Relaxed structures from a DFT study of ClF3 adsorbed on bare AlN(10-10)

They can include metastable forms and reference structures, such as a clean host or a free molecule. Learned potentials proposed many of the starting structures, and made any amorphous part.

A slab (Al48ClF3N48), relaxed in r2SCAN+rVV10 with the first 48 atoms held:
100
Lattice="10.556 0 0 -4.6852 8.7729 0 0 0 30" pbc="T T F"
N 8.3 0.931 5.001
N 0.482 2.393 5
N 3.22 3.856 5
N 5.958 5.318 5
N -1.861 6.78 5
N 0.877 8.242 5
Al 1.306 0.851 5.201
Al 4.044 2.313 5.201
Al 6.782 3.775 5.202
Al -1.037 5.237 5.201
Al 1.701 6.699 5.201
Al 4.439 8.161 5.201
Al 6.656 0.716 5.763
N 3.024 0.928 5.84
Al -1.162 2.178 5.763
N 5.762 2.39 5.841
Al 1.576 3.64 5.763
N -2.057 3.853 5.841
Al 4.313 5.102 5.763
N 0.681 5.315 5.84
Al -3.505 6.564 5.763
N 3.419 6.777 5.84
Al -0.767 8.026 5.763
N -4.399 8.239 5.84
N 6.92 0.221 7.64
N -0.898 1.683 7.64
N 1.84 3.146 7.64
N 4.577 4.608 7.64
N -3.241 6.07 7.64
N -0.503 7.532 7.64
Al -0.009 0.019 7.68
Al 2.728 1.482 7.68
Al 5.466 2.944 7.681
Al -2.352 4.406 7.681
Al 0.386 5.868 7.68
Al 3.123 7.33 7.68
Al 5.277 0.003 8.512
N 1.644 0.218 8.535
Al 8.015 1.465 8.512
N 4.381 1.681 8.535
Al 0.197 2.927 8.512
N 7.119 3.143 8.536
Al 2.934 4.389 8.512
N -0.699 4.605 8.535
Al 5.673 5.851 8.512
N 2.038 6.067 8.535
Al -2.146 7.314 8.512
N 4.777 7.529 8.535
Al 1.36 0.741 10.33
N 8.293 0.955 10.328
Al 4.102 2.197 10.34
N 0.47 2.411 10.322
Al 6.825 3.658 10.327
N 3.201 3.87 10.333
Al -0.983 5.13 10.338
N 5.946 5.339 10.318
Al 1.779 6.606 10.336
N -1.864 6.805 10.319
Al 4.499 8.056 10.341
N 0.866 8.264 10.319
Al 6.636 0.736 11.216
N 3 0.942 11.209
Al -1.165 2.2 11.219
N 5.745 2.411 11.202
Al 1.546 3.653 11.214
N 8.483 3.862 11.179
Al 4.295 5.137 11.187
N 0.678 5.334 11.186
Al -3.513 6.605 11.182
N 3.416 6.805 11.211
Al -0.772 8.055 11.225
N -4.402 8.274 11.22
N 6.933 0.205 13.014
Al 2.768 1.464 13.015
N 1.831 3.088 13.035
Al 8.123 4.378 13.01
N 4.606 4.574 13.027
Al 0.439 5.945 13.031
N 7.306 6.059 12.97
N -0.488 7.554 13.02
Al 5.821 8.742 13.047
N -0.864 1.662 13.05
Al 5.514 2.909 13.053
Al 3.148 7.321 13.088
N -0.684 4.58 13.469
Al 7.971 1.543 13.709
N 4.408 1.647 13.743
Al 2.89 4.442 13.671
Al 5.624 5.962 13.68
N 1.688 0.125 13.819
N 7.145 3.108 13.841
N 2.082 6.005 13.775
Al 0.155 2.999 13.912
Al -2.093 7.21 13.903
N 4.79 7.502 13.858
Al 5.281 0.041 13.959
F -1.975 6.608 15.443
Cl 1.473 0.67 15.494
F 0.945 8.425 15.535
F 0.107 3.135 15.572

A slab (Al48ClF3N48), relaxed in r2SCAN+rVV10 with the first 48 atoms held:
100
Lattice="10.556 0 0 -4.6852 8.7729 0 0 0 30" pbc="T T F"
N 8.3 0.931 5.001
N 0.482 2.393 5
N 3.22 3.856 5
N 5.958 5.318 5
N -1.861 6.78 5
N 0.877 8.242 5
Al 1.306 0.851 5.201
Al 4.044 2.313 5.201
Al 6.782 3.775 5.202
Al -1.037 5.237 5.201
Al 1.701 6.699 5.201
Al 4.439 8.161 5.201
Al 6.656 0.716 5.763
N 3.024 0.928 5.84
Al -1.162 2.178 5.763
N 5.762 2.39 5.841
Al 1.576 3.64 5.763
N -2.057 3.853 5.841
Al 4.313 5.102 5.763
N 0.681 5.315 5.84
Al -3.505 6.564 5.763
N 3.419 6.777 5.84
Al -0.767 8.026 5.763
N -4.399 8.239 5.84
N 6.92 0.221 7.64
N -0.898 1.683 7.64
N 1.84 3.146 7.64
N 4.577 4.608 7.64
N -3.241 6.07 7.64
N -0.503 7.532 7.64
Al -0.009 0.019 7.68
Al 2.728 1.482 7.68
Al 5.466 2.944 7.681
Al -2.352 4.406 7.681
Al 0.386 5.868 7.68
Al 3.123 7.33 7.68
Al 5.277 0.003 8.512
N 1.644 0.218 8.535
Al 8.015 1.465 8.512
N 4.381 1.681 8.535
Al 0.197 2.927 8.512
N 7.119 3.143 8.536
Al 2.934 4.389 8.512
N -0.699 4.605 8.535
Al 5.673 5.851 8.512
N 2.038 6.067 8.535
Al -2.146 7.314 8.512
N 4.777 7.529 8.535
Al 1.344 0.741 10.323
N 8.298 0.95 10.331
Al 4.095 2.212 10.323
N 0.479 2.43 10.334
Al 6.85 3.676 10.32
N 3.196 3.879 10.333
Al -0.97 5.117 10.34
N 5.929 5.343 10.334
Al 1.762 6.591 10.331
N -1.868 6.793 10.335
Al 4.499 8.048 10.343
N 0.871 8.259 10.316
N 5.765 2.405 11.144
Al 6.64 0.74 11.189
N 3.004 0.94 11.152
Al -1.16 2.212 11.224
N -2.069 3.878 11.201
Al 4.27 5.118 11.233
N 0.685 5.353 11.22
Al 7.028 6.595 11.198
N 3.384 6.805 11.242
Al -0.773 8.063 11.186
N 6.138 8.262 11.215
Al 1.57 3.667 11.277
Al 2.671 1.39 12.946
Al 5.586 2.915 12.937
N 6.87 0.245 13.045
N -0.869 1.683 13.036
N 4.611 4.563 13.02
Al 0.322 5.839 12.999
Al 3.181 7.398 13.035
N -0.476 7.578 13.031
N 1.843 3.119 13.077
Al 8.227 4.352 13.066
N 7.31 6.024 13.053
Al 5.865 8.77 13.094
Al 8 1.542 13.72
N 4.284 1.862 13.718
Al 5.577 5.944 13.7
Al -2.17 7.357 13.697
N 1.681 0.128 13.77
N 7.153 3.09 13.812
N -0.682 4.589 13.777
Al 5.157 0.23 13.939
N 1.934 6.255 13.894
N 4.776 7.516 13.856
Al 0.19 2.983 14.001
Al 3.395 3.543 14.054
Cl 1.897 6.215 15.52
F 0.32 2.446 15.57
F 3.411 4.03 15.641
F 0.644 8.613 15.553

A slab (Al48ClF3N48), relaxed in r2SCAN+rVV10 with the first 48 atoms held:
100
Lattice="10.556 0 0 -4.6852 8.7729 0 0 0 30" pbc="T T F"
N 8.3 0.931 5.001
N 0.482 2.393 5
N 3.22 3.856 5
N 5.958 5.318 5
N -1.861 6.78 5
N 0.877 8.242 5
Al 1.306 0.851 5.201
Al 4.044 2.313 5.201
Al 6.782 3.775 5.202
Al -1.037 5.237 5.201
Al 1.701 6.699 5.201
Al 4.439 8.161 5.201
Al 6.656 0.716 5.763
N 3.024 0.928 5.84
Al -1.162 2.178 5.763
N 5.762 2.39 5.841
Al 1.576 3.64 5.763
N -2.057 3.853 5.841
Al 4.313 5.102 5.763
N 0.681 5.315 5.84
Al -3.505 6.564 5.763
N 3.419 6.777 5.84
Al -0.767 8.026 5.763
N -4.399 8.239 5.84
N 6.92 0.221 7.64
N -0.898 1.683 7.64
N 1.84 3.146 7.64
N 4.577 4.608 7.64
N -3.241 6.07 7.64
N -0.503 7.532 7.64
Al -0.009 0.019 7.68
Al 2.728 1.482 7.68
Al 5.466 2.944 7.681
Al -2.352 4.406 7.681
Al 0.386 5.868 7.68
Al 3.123 7.33 7.68
Al 5.277 0.003 8.512
N 1.644 0.218 8.535
Al 8.015 1.465 8.512
N 4.381 1.681 8.535
Al 0.197 2.927 8.512
N 7.119 3.143 8.536
Al 2.934 4.389 8.512
N -0.699 4.605 8.535
Al 5.673 5.851 8.512
N 2.038 6.067 8.535
Al -2.146 7.314 8.512
N 4.777 7.529 8.535
Al 1.359 0.751 10.33
N 8.297 0.95 10.32
Al 4.101 2.197 10.332
N 0.467 2.422 10.325
Al 6.835 3.668 10.339
N 3.206 3.869 10.32
Al -0.976 5.123 10.332
N 5.942 5.344 10.335
Al 1.76 6.595 10.338
N -1.869 6.795 10.318
Al 4.503 8.049 10.331
N 0.864 8.27 10.334
Al 6.658 0.751 11.213
N 3.003 0.936 11.208
Al 9.369 2.211 11.216
N 5.747 2.411 11.197
Al 1.561 3.679 11.216
N -2.073 3.882 11.2
Al 4.282 5.12 11.213
N 0.666 5.345 11.2
Al -3.502 6.589 11.209
N 3.41 6.8 11.196
Al -0.789 8.038 11.209
N -4.394 8.261 11.207
N 6.949 0.202 13.027
Al 2.794 1.516 12.999
N 9.654 1.654 13.007
Al 5.455 2.904 13.04
N 1.866 3.133 13.007
Al -2.306 4.388 13.047
N 4.577 4.573 13.027
Al 0.374 5.821 13.047
N -3.2 6.073 13.041
Al 3.163 7.317 13.04
N -0.528 7.501 13.04
Al 5.796 8.757 12.998
Al 5.245 0.069 13.676
N 7.146 3.087 13.69
Al 5.636 5.914 13.676
N 2.071 6.013 13.689
N 1.629 0.246 13.823
N 4.41 1.618 13.794
Al 0.199 2.924 13.787
N -0.648 4.508 13.797
N 4.813 7.47 13.793
Al 8.013 1.479 13.959
Al 2.925 4.399 13.959
Al -2.14 7.304 13.984
Cl 1.185 1.077 15.34
F 8.249 1.093 15.557
F 3.111 3.992 15.559
F -1.983 7.014 15.606

A slab (Al48ClF3N48, net moment 2 μB), relaxed in r2SCAN+rVV10 with the first 48 atoms held:
100
Lattice="10.556 0 0 -4.6852 8.7729 0 0 0 30" pbc="T T F"
N 8.3 0.931 5.001
N 0.482 2.393 5
N 3.22 3.856 5
N 5.958 5.318 5
N -1.861 6.78 5
N 0.877 8.242 5
Al 1.306 0.851 5.201
Al 4.044 2.313 5.201
Al 6.782 3.775 5.202
Al -1.037 5.237 5.201
Al 1.701 6.699 5.201
Al 4.439 8.161 5.201
Al 6.656 0.716 5.763
N 3.024 0.928 5.84
Al -1.162 2.178 5.763
N 5.762 2.39 5.841
Al 1.576 3.64 5.763
N -2.057 3.853 5.841
Al 4.313 5.102 5.763
N 0.681 5.315 5.84
Al -3.505 6.564 5.763
N 3.419 6.777 5.84
Al -0.767 8.026 5.763
N -4.399 8.239 5.84
N 6.92 0.221 7.64
N -0.898 1.683 7.64
N 1.84 3.146 7.64
N 4.577 4.608 7.64
N -3.241 6.07 7.64
N -0.503 7.532 7.64
Al -0.009 0.019 7.68
Al 2.728 1.482 7.68
Al 5.466 2.944 7.681
Al -2.352 4.406 7.681
Al 0.386 5.868 7.68
Al 3.123 7.33 7.68
Al 5.277 0.003 8.512
N 1.644 0.218 8.535
Al 8.015 1.465 8.512
N 4.381 1.681 8.535
Al 0.197 2.927 8.512
N 7.119 3.143 8.536
Al 2.934 4.389 8.512
N -0.699 4.605 8.535
Al 5.673 5.851 8.512
N 2.038 6.067 8.535
Al -2.146 7.314 8.512
N 4.777 7.529 8.535
Al 1.358 0.752 10.328
N 8.296 0.948 10.32
Al 4.102 2.194 10.332
N 0.466 2.424 10.323
Al 6.837 3.673 10.337
N 3.208 3.868 10.32
Al -0.975 5.121 10.333
N 5.944 5.347 10.334
Al 1.754 6.596 10.336
N -1.867 6.792 10.32
Al 4.505 8.047 10.331
N 0.86 8.27 10.333
Al 6.655 0.75 11.205
N 3.001 0.936 11.205
Al 9.37 2.212 11.213
N 5.754 2.416 11.203
Al 1.56 3.678 11.213
N 8.477 3.883 11.213
Al 4.285 5.122 11.205
N 0.668 5.35 11.213
Al -3.501 6.593 11.209
N 3.402 6.797 11.202
Al -0.793 8.039 11.209
N -4.393 8.262 11.205
N 6.934 0.203 13.023
Al 2.79 1.513 12.999
N 9.657 1.656 13
Al 5.421 2.908 13.027
N 1.862 3.131 13
N 4.584 4.585 13.023
N -3.208 6.081 13.047
Al 3.178 7.348 13.027
N -0.531 7.511 13.047
Al 5.8 8.758 12.998
Al -2.271 4.424 13.051
Al 0.325 5.811 13.051
N 7.16 3.074 13.647
N 2.073 5.994 13.647
Al 5.219 0.11 13.66
Al 5.616 5.959 13.66
N 1.628 0.247 13.825
N 4.391 1.651 13.817
Al 0.18 2.959 13.772
N 4.795 7.505 13.817
Al 8.038 1.438 13.941
Al 2.944 4.355 13.941
N -0.659 4.529 13.854
Al -2.144 7.311 14
Cl 1.181 1.085 15.337
F 8.176 1.186 15.574
F 3.077 4.099 15.574
F -2 7.04 15.625

A slab (Al48ClF3N48), relaxed in r2SCAN+rVV10 with the first 48 atoms held:
100
Lattice="10.556 0 0 -4.6852 8.7729 0 0 0 30" pbc="T T F"
N 8.3 0.931 5.001
N 0.482 2.393 5
N 3.22 3.856 5
N 5.958 5.318 5
N -1.861 6.78 5
N 0.877 8.242 5
Al 1.306 0.851 5.201
Al 4.044 2.313 5.201
Al 6.782 3.775 5.202
Al -1.037 5.237 5.201
Al 1.701 6.699 5.201
Al 4.439 8.161 5.201
Al 6.656 0.716 5.763
N 3.024 0.928 5.84
Al -1.162 2.178 5.763
N 5.762 2.39 5.841
Al 1.576 3.64 5.763
N -2.057 3.853 5.841
Al 4.313 5.102 5.763
N 0.681 5.315 5.84
Al -3.505 6.564 5.763
N 3.419 6.777 5.84
Al -0.767 8.026 5.763
N -4.399 8.239 5.84
N 6.92 0.221 7.64
N -0.898 1.683 7.64
N 1.84 3.146 7.64
N 4.577 4.608 7.64
N -3.241 6.07 7.64
N -0.503 7.532 7.64
Al -0.009 0.019 7.68
Al 2.728 1.482 7.68
Al 5.466 2.944 7.681
Al -2.352 4.406 7.681
Al 0.386 5.868 7.68
Al 3.123 7.33 7.68
Al 5.277 0.003 8.512
N 1.644 0.218 8.535
Al 8.015 1.465 8.512
N 4.381 1.681 8.535
Al 0.197 2.927 8.512
N 7.119 3.143 8.536
Al 2.934 4.389 8.512
N -0.699 4.605 8.535
Al 5.673 5.851 8.512
N 2.038 6.067 8.535
Al -2.146 7.314 8.512
N 4.777 7.529 8.535
Al 1.359 0.742 10.327
N 8.292 0.958 10.331
Al 4.102 2.202 10.333
N 0.472 2.412 10.325
Al 6.838 3.657 10.33
N 3.199 3.871 10.337
Al -0.982 5.13 10.334
N 5.944 5.335 10.321
Al 1.772 6.597 10.335
N -1.867 6.808 10.319
Al 4.498 8.056 10.343
N 0.866 8.264 10.32
Al 6.639 0.73 11.216
N 3.005 0.948 11.209
Al -1.166 2.207 11.22
N 5.74 2.408 11.211
Al 1.538 3.667 11.211
N 8.486 3.868 11.195
Al 4.29 5.143 11.187
N 0.669 5.339 11.19
Al -3.515 6.604 11.183
N 3.413 6.808 11.213
Al -0.771 8.051 11.222
N -4.4 8.277 11.224
N 6.936 0.21 13.021
Al 2.714 1.466 12.987
Al 5.534 2.945 13.037
Al 8.124 4.372 13.011
N 4.585 4.575 13.04
Al 0.454 5.932 13.002
N 7.301 6.052 12.969
N -0.482 7.548 13.016
N -0.863 1.671 13.053
N 1.824 3.103 13.057
Al 3.147 7.317 13.101
Al 5.815 8.747 13.053
N -0.689 4.595 13.546
N 4.42 1.6 13.673
Al 7.971 1.557 13.712
Al 2.851 4.503 13.665
Al 5.622 5.965 13.685
N 1.694 0.116 13.806
N 2.054 6.051 13.813
N 7.136 3.115 13.852
Al -2.092 7.202 13.893
N 4.793 7.505 13.862
Al 0.148 2.991 13.956
Al 0.632 8.736 13.966
F -1.98 6.611 15.438
Cl 1.61 0.683 15.492
F 0.051 3.035 15.614
F 0.876 8.561 15.593
